Relaxed structures from a DFT study of In on Si's site in free-standing monolayer MoSi2N4

They can include metastable forms and reference structures, such as a clean host or a free molecule. Learned potentials proposed many of the starting structures, and made any amorphous part.

A slab (InMo36N144Si71, charge +2, net moment 1 μB), relaxed in r2SCAN+rVV10:
252
Lattice="17.3378 0 0 -8.6689 15.015 0 0 0 23" pbc="T T F"
N 1.446 0.833 7.725
N 4.331 0.836 7.726
N 7.222 0.835 7.715
N 10.115 0.835 7.715
N 13.007 0.836 7.726
N 15.891 0.833 7.725
N 0 3.339 7.725
N 2.885 3.334 7.733
N 5.776 3.337 7.719
N 8.669 3.337 7.712
N 11.561 3.337 7.719
N 14.452 3.334 7.733
N -1.444 5.836 7.726
N 1.444 5.836 7.726
N 4.333 5.837 7.719
N 7.223 5.839 7.71
N 10.114 5.839 7.71
N 13.004 5.837 7.719
N -2.89 8.34 7.716
N 0 8.34 7.717
N 2.889 8.34 7.716
N 5.779 8.342 7.712
N 8.669 8.342 7.71
N 11.558 8.342 7.712
N -4.336 10.846 7.716
N -1.445 10.844 7.715
N 1.445 10.844 7.715
N 4.336 10.846 7.715
N 7.226 10.847 7.719
N 10.112 10.847 7.719
N -5.782 13.349 7.726
N -2.892 13.348 7.717
N 0 13.347 7.715
N 2.891 13.348 7.717
N 5.782 13.349 7.726
N 8.669 13.352 7.733
Si 0 1.669 8.195
Si 2.887 1.667 8.215
Si 5.777 1.669 8.199
Si 8.669 1.669 8.192
Si 11.56 1.669 8.199
Si 14.45 1.667 8.215
Si -1.443 4.17 8.215
Si 1.442 4.17 8.215
Si 4.331 4.17 8.204
Si 7.223 4.171 8.192
Si 10.114 4.171 8.192
Si 13.006 4.169 8.204
Si -2.889 6.672 8.199
Si 0 6.673 8.203
Si 2.889 6.672 8.199
Si 5.779 6.673 8.192
Si 8.669 6.674 8.189
Si 11.558 6.673 8.192
Si -4.335 9.176 8.192
Si -1.445 9.175 8.195
Si 1.445 9.175 8.195
Si 4.335 9.176 8.192
Si 7.225 9.177 8.192
Si 10.113 9.177 8.192
Si -5.781 11.68 8.199
Si -2.89 11.679 8.195
Si 0 11.679 8.195
Si 2.89 11.679 8.195
Si 5.78 11.68 8.199
Si 8.669 11.682 8.204
Si -7.224 14.184 8.215
Si -4.336 14.182 8.203
Si -1.446 14.181 8.195
Si 1.445 14.181 8.195
Si 4.335 14.182 8.203
Si 7.224 14.184 8.215
N 0 1.669 9.933
N 5.777 1.669 9.941
N 8.669 1.67 9.934
N 11.56 1.669 9.941
N 4.327 4.167 9.947
N 7.222 4.173 9.935
N 10.116 4.173 9.935
N 13.011 4.167 9.948
N -2.889 6.672 9.941
N 0 6.675 9.945
N 2.889 6.672 9.941
N 5.78 6.671 9.935
N 8.669 6.674 9.933
N 11.558 6.671 9.935
N -4.336 9.176 9.934
N -1.445 9.177 9.939
N 1.445 9.177 9.939
N 4.335 9.176 9.934
N 7.227 9.177 9.935
N 10.111 9.177 9.935
N -5.781 11.68 9.941
N -2.889 11.678 9.939
N 0 11.679 9.939
N 2.889 11.678 9.939
N 5.78 11.68 9.941
N 8.669 11.687 9.948
N -4.333 14.18 9.945
N -1.444 14.181 9.939
N 1.444 14.181 9.939
N 4.333 14.18 9.945
N 2.888 1.662 9.961
N 14.449 1.662 9.961
N -1.439 4.173 9.961
N 1.439 4.173 9.961
N -7.22 14.185 9.961
N 7.219 14.185 9.961
Mo 0 0.017 11.208
Mo 5.783 0 11.18
Mo 8.669 0.002 11.175
Mo 11.555 0 11.18
Mo -1.43 2.494 11.208
Mo 1.43 2.494 11.208
Mo 4.336 2.498 11.189
Mo 7.225 2.506 11.172
Mo 10.112 2.506 11.172
Mo 13.001 2.498 11.189
Mo -2.887 5.009 11.189
Mo 0 5.016 11.196
Mo 2.886 5.009 11.189
Mo 5.777 5.004 11.178
Mo 8.669 5.007 11.172
Mo 11.56 5.004 11.178
Mo -1.446 7.511 11.18
Mo 1.446 7.511 11.18
Mo 4.338 7.508 11.172
Mo 7.225 7.507 11.172
Mo 10.112 7.507 11.172
Mo 13 7.508 11.172
Mo -2.892 10.009 11.176
Mo 0 10.01 11.177
Mo 2.891 10.009 11.176
Mo 5.781 10.007 11.172
Mo 8.669 10.012 11.178
Mo 11.556 10.007 11.172
Mo -7.22 12.513 11.189
Mo -4.332 12.51 11.18
Mo -1.445 12.513 11.177
Mo 1.444 12.513 11.177
Mo 4.332 12.51 11.18
Mo 7.219 12.513 11.189
Mo -5.77 15.01 11.196
Mo 5.769 15.01 11.196
N 0 1.669 12.342
N 2.897 1.655 12.439
N 5.792 1.671 12.412
N 8.669 1.673 12.41
N 11.545 1.671 12.412
N 14.44 1.655 12.439
N -1.437 4.185 12.439
N 1.437 4.185 12.439
N 4.332 4.17 12.424
N 7.225 4.173 12.412
N 10.112 4.173 12.412
N 13.005 4.17 12.424
N -2.899 6.684 12.412
N 0 6.687 12.424
N 2.898 6.684 12.412
N 5.782 6.674 12.412
N 8.669 6.674 12.411
N 11.556 6.674 12.412
N -4.338 9.174 12.41
N -1.447 9.179 12.416
N 1.446 9.179 12.416
N 4.338 9.174 12.41
N 7.225 9.174 12.412
N 10.112 9.174 12.412
N -5.775 11.666 12.412
N -2.888 11.676 12.416
N 0 11.679 12.416
N 2.888 11.676 12.416
N 5.774 11.666 12.412
N 8.669 11.681 12.424
N -7.209 14.181 12.439
N -4.323 14.174 12.423
N -1.442 14.181 12.416
N 1.441 14.181 12.416
N 4.323 14.174 12.423
N 7.208 14.181 12.439
Si 2.93 1.651 14.186
Si 5.805 1.669 14.154
Si 8.669 1.671 14.153
Si 11.532 1.669 14.154
Si 14.407 1.651 14.186
Si -1.45 4.215 14.186
Si 1.45 4.215 14.186
Si 4.334 4.171 14.168
Si 7.225 4.174 14.155
Si 10.112 4.174 14.155
Si 13.003 4.171 14.168
Si -2.904 6.696 14.154
Si 0 6.691 14.171
Si 2.903 6.696 14.154
Si 5.782 6.673 14.155
Si 8.669 6.674 14.154
Si 11.555 6.673 14.155
Si -4.337 9.175 14.153
Si -1.446 9.182 14.161
Si 1.446 9.182 14.161
Si 4.336 9.175 14.153
Si 7.226 9.173 14.155
Si 10.112 9.173 14.155
Si -5.767 11.656 14.154
Si -2.886 11.675 14.161
Si 0 11.679 14.161
Si 2.885 11.675 14.161
Si 5.767 11.656 14.154
Si 8.669 11.679 14.168
Si -7.189 14.155 14.186
Si -4.319 14.172 14.171
Si -1.44 14.179 14.161
Si 1.439 14.179 14.161
Si 4.319 14.172 14.171
Si 7.189 14.155 14.186
N 4.393 0.829 14.636
N 7.239 0.833 14.638
N 10.098 0.833 14.638
N 12.944 0.829 14.636
N 5.786 3.339 14.638
N 8.669 3.339 14.634
N 11.552 3.339 14.638
N 4.339 5.844 14.638
N 7.226 5.841 14.636
N 10.111 5.841 14.636
N 12.998 5.844 14.638
N -1.47 5.894 14.636
N 1.469 5.894 14.636
N 5.781 8.341 14.634
N 8.669 8.339 14.636
N 11.556 8.341 14.634
N -2.896 8.356 14.638
N 0 8.359 14.645
N 2.896 8.356 14.638
N -4.326 10.832 14.638
N -1.443 10.846 14.642
N 1.442 10.846 14.642
N 4.325 10.832 14.638
N 7.222 10.838 14.638
N 10.115 10.838 14.638
N -5.745 13.299 14.636
N -2.875 13.338 14.645
N 0 13.344 14.642
N 2.875 13.338 14.645
N 5.744 13.299 14.636
N 2.888 3.336 14.657
N 14.449 3.336 14.657
N 8.669 13.348 14.657
N 1.687 0.694 14.826
N 15.65 0.694 14.826
N 0 3.617 14.826
In 0 1.669 15.29

A slab (InMo36N144Si71, charge +1), relaxed in r2SCAN+rVV10:
252
Lattice="17.3378 0 0 -8.6689 15.015 0 0 0 23" pbc="T T F"
N 7.222 0.835 7.939
N 10.116 0.835 7.939
N 5.776 3.337 7.942
N 8.669 3.337 7.933
N 11.562 3.337 7.942
N 4.332 5.837 7.942
N 7.223 5.839 7.931
N 10.114 5.839 7.931
N 13.005 5.837 7.942
N -2.889 8.34 7.939
N 0 8.338 7.943
N 2.889 8.34 7.939
N 5.779 8.342 7.933
N 8.669 8.343 7.931
N 11.558 8.342 7.933
N -4.336 10.846 7.939
N -1.446 10.844 7.94
N 1.445 10.844 7.94
N 4.336 10.846 7.939
N 7.225 10.848 7.942
N 10.112 10.848 7.942
N -2.893 13.349 7.943
N 0 13.348 7.94
N 2.892 13.349 7.943
N 1.445 0.834 7.958
N 4.33 0.836 7.953
N 13.008 0.836 7.953
N 15.893 0.834 7.958
N 0 3.337 7.958
N 2.885 3.335 7.959
N 14.452 3.335 7.959
N -1.444 5.835 7.953
N 1.443 5.835 7.953
N -5.783 13.35 7.953
N 5.782 13.35 7.953
N 8.669 13.352 7.959
Si 0 1.669 8.443
Si 5.777 1.669 8.431
Si 8.669 1.669 8.422
Si 11.56 1.669 8.431
Si 4.332 4.17 8.435
Si 7.223 4.171 8.421
Si 10.114 4.171 8.421
Si 13.006 4.17 8.435
Si -2.889 6.672 8.431
Si 0 6.671 8.438
Si 2.888 6.672 8.431
Si 5.779 6.673 8.421
Si 8.669 6.674 8.417
Si 11.559 6.673 8.421
Si -4.335 9.176 8.422
Si -1.445 9.175 8.428
Si 1.444 9.175 8.428
Si 4.334 9.176 8.422
Si 7.224 9.177 8.421
Si 10.113 9.177 8.421
Si -5.781 11.68 8.431
Si -2.891 11.679 8.428
Si 0 11.679 8.427
Si 2.89 11.679 8.428
Si 5.78 11.68 8.431
Si 8.669 11.682 8.435
Si -4.337 14.182 8.438
Si -1.446 14.182 8.428
Si 1.446 14.182 8.428
Si 4.336 14.182 8.438
Si 2.887 1.668 8.451
Si 14.451 1.668 8.451
Si -1.443 4.169 8.451
Si 1.443 4.169 8.451
Si -7.225 14.184 8.451
Si 7.225 14.184 8.451
N 0 1.669 10.179
N 2.887 1.666 10.191
N 5.777 1.668 10.17
N 8.669 1.668 10.16
N 11.56 1.668 10.17
N 14.451 1.666 10.191
N -1.442 4.17 10.191
N 1.441 4.17 10.191
N 4.33 4.169 10.174
N 7.223 4.172 10.159
N 10.114 4.172 10.159
N 13.007 4.169 10.175
N -2.888 6.672 10.17
N 0 6.673 10.177
N 2.888 6.672 10.17
N 5.78 6.672 10.159
N 8.669 6.674 10.156
N 11.558 6.672 10.159
N -4.334 9.177 10.16
N -1.444 9.177 10.166
N 1.444 9.177 10.166
N 4.333 9.177 10.16
N 7.225 9.176 10.159
N 10.112 9.176 10.159
N -5.78 11.681 10.17
N -2.889 11.679 10.166
N 0 11.679 10.166
N 2.889 11.679 10.166
N 5.78 11.681 10.17
N 8.669 11.684 10.175
N -7.224 14.185 10.191
N -4.335 14.181 10.177
N -1.445 14.18 10.166
N 1.445 14.18 10.166
N 4.335 14.181 10.177
N 7.223 14.185 10.191
Mo 0 0.01 11.435
Mo 5.782 0 11.41
Mo 8.669 0 11.404
Mo 11.555 0 11.41
Mo -1.436 2.498 11.435
Mo 1.436 2.498 11.435
Mo 4.336 2.5 11.418
Mo 7.227 2.505 11.398
Mo 10.111 2.505 11.399
Mo 13.002 2.5 11.418
Mo -2.889 5.008 11.418
Mo 0 5.011 11.43
Mo 2.888 5.008 11.418
Mo 5.778 5.005 11.403
Mo 8.669 5.006 11.397
Mo 11.559 5.005 11.403
Mo -1.446 7.511 11.41
Mo 1.446 7.511 11.41
Mo 4.337 7.509 11.399
Mo 7.225 7.507 11.397
Mo 10.112 7.507 11.397
Mo 13 7.509 11.399
Mo -2.889 10.011 11.404
Mo 0 10.011 11.407
Mo 2.889 10.011 11.404
Mo 5.779 10.007 11.399
Mo 8.669 10.011 11.403
Mo 11.558 10.007 11.399
Mo -7.222 12.513 11.418
Mo -4.332 12.51 11.41
Mo -1.444 12.512 11.407
Mo 1.444 12.512 11.407
Mo 4.332 12.51 11.41
Mo 7.221 12.513 11.418
Mo -5.775 15.013 11.43
Mo 5.774 15.013 11.43
N 0 1.669 12.614
N 5.795 1.673 12.641
N 8.669 1.673 12.638
N 11.542 1.673 12.641
N 4.338 4.173 12.65
N 7.227 4.174 12.638
N 10.111 4.174 12.638
N -2.901 6.685 12.641
N 2.901 6.685 12.641
N 5.783 6.675 12.638
N 8.669 6.674 12.637
N 11.555 6.675 12.638
N -4.338 9.174 12.638
N -1.447 9.18 12.647
N 1.446 9.18 12.647
N 4.338 9.174 12.638
N 7.225 9.172 12.638
N 10.113 9.172 12.638
N -5.775 11.663 12.641
N -2.888 11.675 12.647
N 0 11.679 12.647
N 2.887 11.675 12.647
N 5.775 11.663 12.641
N -1.441 14.181 12.647
N 1.441 14.181 12.647
N 2.897 1.662 12.675
N 14.441 1.663 12.675
N -1.443 4.18 12.675
N 1.443 4.18 12.675
N 12.999 4.174 12.65
N 0 6.686 12.656
N 8.669 11.674 12.65
N -7.215 14.178 12.675
N -4.324 14.175 12.656
N 4.324 14.175 12.656
N 7.215 14.178 12.675
Si 2.951 1.643 14.428
Si 14.387 1.643 14.428
Si 5.813 1.671 14.381
Si 8.669 1.672 14.378
Si 11.524 1.671 14.381
Si -1.454 4.237 14.428
Si 1.453 4.237 14.428
Si 4.334 4.171 14.393
Si 7.226 4.175 14.378
Si 10.111 4.175 14.378
Si 13.003 4.171 14.393
Si -2.909 6.702 14.381
Si 0 6.697 14.402
Si 2.908 6.702 14.381
Si 5.784 6.674 14.378
Si 8.669 6.674 14.377
Si 11.553 6.674 14.378
Si -4.337 9.175 14.378
Si -1.447 9.183 14.388
Si 1.446 9.183 14.388
Si 4.337 9.175 14.378
Si 7.226 9.172 14.378
Si 10.111 9.172 14.378
Si -5.764 11.648 14.381
Si 5.764 11.648 14.381
Si -2.885 11.674 14.388
Si 0 11.679 14.388
Si 2.884 11.674 14.388
Si 8.669 11.678 14.393
Si -7.172 14.141 14.428
Si 7.171 14.141 14.428
Si -4.315 14.17 14.402
Si -1.438 14.179 14.388
Si 1.438 14.179 14.388
Si 4.314 14.17 14.402
In 0 1.669 14.822
N 4.414 0.824 14.874
N 7.244 0.832 14.87
N 10.093 0.832 14.87
N 12.923 0.824 14.874
N 2.895 3.34 14.885
N 5.789 3.341 14.867
N 8.669 3.34 14.863
N 11.548 3.341 14.867
N 14.442 3.34 14.885
N 4.342 5.846 14.867
N 7.227 5.841 14.865
N 10.11 5.841 14.865
N 12.995 5.846 14.867
N -1.476 5.914 14.874
N 1.476 5.914 14.874
N 5.782 8.34 14.863
N 8.669 8.338 14.865
N 11.556 8.34 14.863
N -2.898 8.361 14.87
N 0 8.364 14.878
N 2.898 8.361 14.87
N -4.323 10.828 14.87
N -1.442 10.846 14.875
N 1.441 10.846 14.875
N 4.322 10.828 14.87
N 7.222 10.834 14.867
N 10.115 10.834 14.867
N -5.731 13.283 14.874
N -2.871 13.336 14.878
N 0 13.343 14.875
N 2.87 13.336 14.878
N 5.73 13.283 14.874
N 8.669 13.341 14.885
N 1.731 0.669 15.069
N 15.606 0.669 15.069
N 0 3.668 15.069

A slab (InMo36N144Si71, net moment 1 μB), relaxed in r2SCAN+rVV10:
252
Lattice="17.3378 0 0 -8.6689 15.015 0 0 0 23" pbc="T T F"
N 1.445 0.834 7.948
N 4.33 0.835 7.943
N 7.222 0.835 7.931
N 10.116 0.835 7.931
N 13.007 0.835 7.943
N 15.893 0.834 7.948
N 0 3.337 7.948
N 2.886 3.335 7.949
N 5.776 3.336 7.933
N 8.669 3.337 7.925
N 11.562 3.336 7.933
N 14.452 3.335 7.949
N -1.444 5.835 7.943
N 1.443 5.835 7.943
N 4.332 5.837 7.933
N 7.223 5.839 7.922
N 10.114 5.839 7.922
N 13.005 5.837 7.933
N -2.889 8.34 7.931
N 0 8.339 7.935
N 2.889 8.34 7.931
N 5.779 8.342 7.925
N 8.669 8.343 7.922
N 11.558 8.342 7.925
N -4.336 10.846 7.931
N -1.446 10.844 7.932
N 1.445 10.844 7.932
N 4.336 10.846 7.931
N 7.225 10.848 7.933
N 10.112 10.848 7.933
N -2.893 13.349 7.935
N 0 13.347 7.932
N 2.892 13.349 7.935
N -5.782 13.35 7.943
N 5.782 13.35 7.943
N 8.669 13.351 7.949
Si 0 1.669 8.441
Si 2.887 1.668 8.449
Si 5.777 1.669 8.43
Si 8.669 1.669 8.422
Si 11.561 1.669 8.43
Si 14.451 1.668 8.449
Si -1.443 4.169 8.449
Si 1.443 4.169 8.449
Si 4.332 4.17 8.434
Si 7.223 4.171 8.42
Si 10.114 4.171 8.42
Si 13.006 4.17 8.434
Si -2.889 6.672 8.43
Si 0 6.671 8.437
Si 2.888 6.672 8.43
Si 5.778 6.673 8.42
Si 8.669 6.674 8.416
Si 11.559 6.673 8.42
Si -4.335 9.176 8.422
Si -1.445 9.175 8.427
Si 1.444 9.175 8.427
Si 4.334 9.176 8.422
Si 7.224 9.177 8.42
Si 10.113 9.177 8.42
Si -5.781 11.681 8.43
Si -2.891 11.679 8.427
Si 0 11.679 8.427
Si 2.89 11.679 8.427
Si 5.78 11.681 8.43
Si 8.669 11.682 8.434
Si -7.225 14.184 8.449
Si -4.337 14.182 8.437
Si -1.446 14.182 8.427
Si 1.446 14.182 8.427
Si 4.336 14.182 8.438
Si 7.225 14.184 8.449
N 0 1.669 10.172
N 2.887 1.666 10.185
N 5.777 1.668 10.165
N 8.669 1.668 10.155
N 11.561 1.668 10.165
N 14.45 1.666 10.185
N -1.442 4.17 10.185
N 1.441 4.17 10.185
N 4.33 4.169 10.169
N 7.223 4.172 10.154
N 10.115 4.172 10.154
N 13.007 4.169 10.169
N -2.888 6.672 10.165
N 0 6.672 10.172
N 2.888 6.672 10.165
N 5.779 6.672 10.154
N 8.669 6.674 10.151
N 11.558 6.672 10.154
N -4.334 9.177 10.155
N -1.444 9.176 10.162
N 1.444 9.176 10.162
N 4.333 9.177 10.155
N 7.225 9.176 10.154
N 10.112 9.176 10.154
N -5.781 11.681 10.165
N -2.889 11.679 10.162
N 0 11.679 10.161
N 2.889 11.679 10.162
N 5.78 11.681 10.165
N 8.669 11.683 10.169
N -7.223 14.184 10.185
N -4.336 14.182 10.172
N -1.445 14.18 10.162
N 1.445 14.18 10.162
N 4.335 14.182 10.172
N 7.223 14.184 10.185
Mo 0 0.009 11.43
Mo 2.892 -0.001 11.427
Mo 5.782 0 11.408
Mo 8.669 0 11.402
Mo 11.556 0 11.408
Mo 14.445 -0.001 11.427
Mo -1.437 2.498 11.43
Mo 1.437 2.498 11.43
Mo 4.335 2.501 11.416
Mo 7.226 2.505 11.396
Mo 10.111 2.505 11.396
Mo 13.003 2.501 11.416
Mo -2.889 5.006 11.416
Mo 0 5.009 11.427
Mo 2.888 5.006 11.416
Mo 5.779 5.005 11.401
Mo 8.669 5.007 11.395
Mo 11.559 5.005 11.401
Mo -1.446 7.51 11.408
Mo 1.446 7.51 11.408
Mo 4.337 7.509 11.396
Mo 7.225 7.507 11.395
Mo 10.112 7.507 11.395
Mo 13 7.509 11.396
Mo -2.89 10.01 11.402
Mo 0 10.011 11.405
Mo 2.889 10.01 11.402
Mo 5.78 10.007 11.396
Mo 8.669 10.011 11.401
Mo 11.558 10.007 11.396
Mo -7.223 12.513 11.416
Mo -4.333 12.511 11.408
Mo -1.444 12.512 11.405
Mo 1.444 12.512 11.405
Mo 4.333 12.511 11.408
Mo 7.222 12.513 11.416
N 0 1.669 12.612
N 5.794 1.673 12.642
N 8.669 1.673 12.638
N 11.543 1.673 12.642
N 7.227 4.174 12.638
N 10.111 4.174 12.638
N -2.901 6.685 12.642
N 2.901 6.685 12.642
N 5.783 6.675 12.638
N 8.669 6.674 12.637
N 11.555 6.675 12.638
N -4.338 9.174 12.638
N -1.447 9.179 12.647
N 1.446 9.179 12.647
N 4.338 9.174 12.638
N 7.225 9.172 12.638
N 10.113 9.172 12.638
N -5.776 11.663 12.642
N -2.888 11.676 12.647
N 0 11.679 12.647
N 2.887 11.675 12.647
N 5.775 11.663 12.642
N -1.441 14.181 12.647
N 1.441 14.181 12.647
N 2.895 1.663 12.677
N 14.443 1.663 12.677
N -1.443 4.178 12.677
N 1.443 4.178 12.677
N 4.339 4.174 12.651
N 12.999 4.174 12.651
N 0 6.685 12.656
N 8.669 11.673 12.651
N -7.217 14.179 12.677
N -4.325 14.176 12.656
N 4.325 14.176 12.656
N 7.216 14.179 12.677
Si 2.949 1.642 14.427
Si 14.388 1.642 14.427
Si 5.813 1.67 14.377
Si 8.669 1.671 14.374
Si 11.525 1.67 14.377
Si -1.452 4.236 14.427
Si 1.452 4.236 14.427
Si 4.334 4.171 14.389
Si 7.226 4.175 14.375
Si 10.111 4.175 14.375
Si 13.004 4.171 14.39
Si -2.908 6.702 14.377
Si 0 6.696 14.398
Si 2.908 6.702 14.377
Si 5.784 6.673 14.375
Si 8.669 6.674 14.373
Si 11.554 6.673 14.375
Si -4.337 9.175 14.374
Si -1.447 9.183 14.385
Si 1.446 9.183 14.385
Si 4.337 9.175 14.374
Si 7.226 9.172 14.375
Si 10.111 9.172 14.375
Si -5.764 11.649 14.377
Si 5.764 11.649 14.377
Si -2.885 11.674 14.385
Si 0 11.679 14.384
Si 2.884 11.674 14.385
Si 8.669 11.679 14.389
Si -7.172 14.142 14.427
Si 7.171 14.142 14.427
Si -4.315 14.17 14.398
Si -1.438 14.179 14.385
Si 1.438 14.179 14.385
Si 4.315 14.17 14.398
In 0 1.669 14.786
N 4.414 0.824 14.879
N 7.244 0.832 14.874
N 10.093 0.832 14.874
N 12.923 0.824 14.879
N 2.895 3.34 14.891
N 5.789 3.341 14.871
N 8.669 3.34 14.867
N 11.548 3.341 14.871
N 14.442 3.34 14.891
N 4.342 5.846 14.871
N 7.227 5.841 14.869
N 10.11 5.841 14.869
N 12.995 5.846 14.871
N -1.476 5.914 14.879
N 1.476 5.914 14.879
N 5.782 8.34 14.867
N 8.669 8.338 14.869
N 11.556 8.34 14.867
N -2.898 8.361 14.874
N 0 8.364 14.882
N 2.898 8.361 14.874
N -4.323 10.828 14.874
N -1.442 10.846 14.879
N 1.441 10.846 14.879
N 4.322 10.828 14.874
N 7.222 10.834 14.871
N 10.115 10.834 14.871
N -5.73 13.283 14.879
N -2.87 13.336 14.882
N 0 13.343 14.879
N 2.87 13.336 14.882
N 5.73 13.283 14.879
N 8.669 13.34 14.891
N 1.731 0.669 15.078
N 15.606 0.669 15.078
N 0 3.668 15.078
